Relaxed crystal structures

ZrSe2S (P21/m), relaxed in r2SCAN+rVV10:
{"group": "P2_1/m", "cell": {"a": 5.288, "b": 3.709, "c": 9.36, "beta": 97.61}, "sites": [["Zr", "2e", 0.2167, 0.25, 0.3536], ["Se", "2e", 0.0512, 0.25, 0.8226], ["Se", "2e", 0.6108, 0.25, 0.8305], ["S", "2e", 0.7375, 0.25, 0.4497]]}

Zr2N2S (P-3m1), relaxed in r2SCAN+rVV10:
{"group": "P-3m1", "cell": {"a": 3.61, "c": 6.421}, "sites": [["Zr", "2d", "1/3", "2/3", 0.2955], ["N", "2d", "1/3", "2/3", 0.6344], ["S", "1a", 0, 0, 0]]}

NiZrS2 (P3m1), relaxed in r2SCAN+rVV10:
{"group": "P3m1", "cell": {"a": 3.679, "c": 5.74}, "sites": [["Zr", "1a", 0, 0, 0], ["S", "1b", "1/3", "2/3", 0.2592], ["S", "1c", "2/3", "1/3", 0.7311], ["Ni", "1b", "1/3", "2/3", 0.6558]]}

PdZrS2 (P3m1), relaxed in r2SCAN+rVV10:
{"group": "P3m1", "cell": {"a": 3.84, "c": 6.034}, "sites": [["Zr", "1a", 0, 0, 0], ["S", "1b", "1/3", "2/3", 0.2383], ["S", "1c", "2/3", "1/3", 0.7743], ["Pd", "1b", "1/3", "2/3", 0.6468]]}

Ni2Zr3S6 (R3), relaxed in r2SCAN+rVV10:
{"group": "R3", "cell": {"a": 6.323, "c": 17.328}, "sites": [["Zr", "9b", 0.3366, 0.0032, 0], ["S", "9b", 0.6665, 0.0068, 0.2463], ["S", "3a", 0, 0, 0.0867], ["S", "3a", 0, 0, 0.4197], ["S", "3a", 0, 0, 0.7526], ["Ni", "3a", 0, 0, 0.2188], ["Ni", "3a", 0, 0, 0.55]]}

NiZrS2 (P63mc), no spin, relaxed in r2SCAN+rVV10:
{"group": "P6_3mc", "cell": {"a": 3.674, "c": 11.524}, "sites": [["Zr", "2b", "1/3", "2/3", 0], ["S", "2a", 0, 0, 0.1302], ["S", "2b", "1/3", "2/3", 0.3669], ["Ni", "2a", 0, 0, 0.3276]]}

Ni2Zr3S6 (P31m), relaxed in r2SCAN+rVV10:
{"group": "P31m", "cell": {"a": 6.332, "c": 5.758}, "sites": [["Zr", "3c", 0.3309, 0, 0], ["S", "3c", 0.6727, 0, 0.7382], ["S", "1a", 0, 0, 0.2567], ["S", "2b", "1/3", "2/3", 0.2602], ["Ni", "2b", "1/3", "2/3", 0.6562]]}

Ni3Zr4S8 (P3m1), relaxed in r2SCAN:
{"group": "P3m1", "cell": {"a": 7.37, "c": 5.779}, "sites": [["Zr", "3d", 0.167, 0.833, 0], ["Zr", "1c", "2/3", "1/3", -0.0047], ["S", "1a", 0, 0, 0.2472], ["S", "3d", 0.4991, 0.5009, 0.2589], ["S", "3d", 0.8338, 0.1662, 0.7395], ["S", "1b", "1/3", "2/3", 0.7341], ["Ni", "3d", 0.4987, 0.5013, 0.6565]]}

Ni6Zr7S14 (P3), relaxed in r2SCAN:
{"group": "P3", "cell": {"a": 9.745, "c": 5.777}, "sites": [["Zr", "1c", "2/3", "1/3", 0.997], ["Zr", "3d", 0.8092, 0.7622, -0.0015], ["Zr", "3d", 0.5226, 0.9047, 0.9956], ["S", "1a", 0, 0, 0.2464], ["S", "3d", 0.1432, 0.4283, 0.2568], ["S", "3d", 0.8567, 0.5713, 0.2557], ["S", "1b", "1/3", "2/3", 0.7278], ["S", "3d", 0.1885, 0.2352, 0.7389], ["S", "3d", 0.4785, 0.0947, 0.7295], ["Ni", "3d", 0.1416, 0.4264, 0.6539], ["Ni", "3d", 0.8554, 0.5742, 0.6536]]}

Ni2Zr3S6 (R3c), relaxed in r2SCAN+rVV10:
{"group": "R3c", "cell": {"a": 6.32, "c": 34.8}, "sites": [["Zr", "18b", 0.3334, 0.9969, 0], ["S", "18b", 0.3335, 0.9936, 0.1235], ["S", "6a", 0, 0, 0.0435], ["S", "6a", 0, 0, 0.2099], ["S", "6a", 0, 0, 0.3761], ["Ni", "6a", 0, 0, 0.1094], ["Ni", "6a", 0, 0, 0.2749]]}
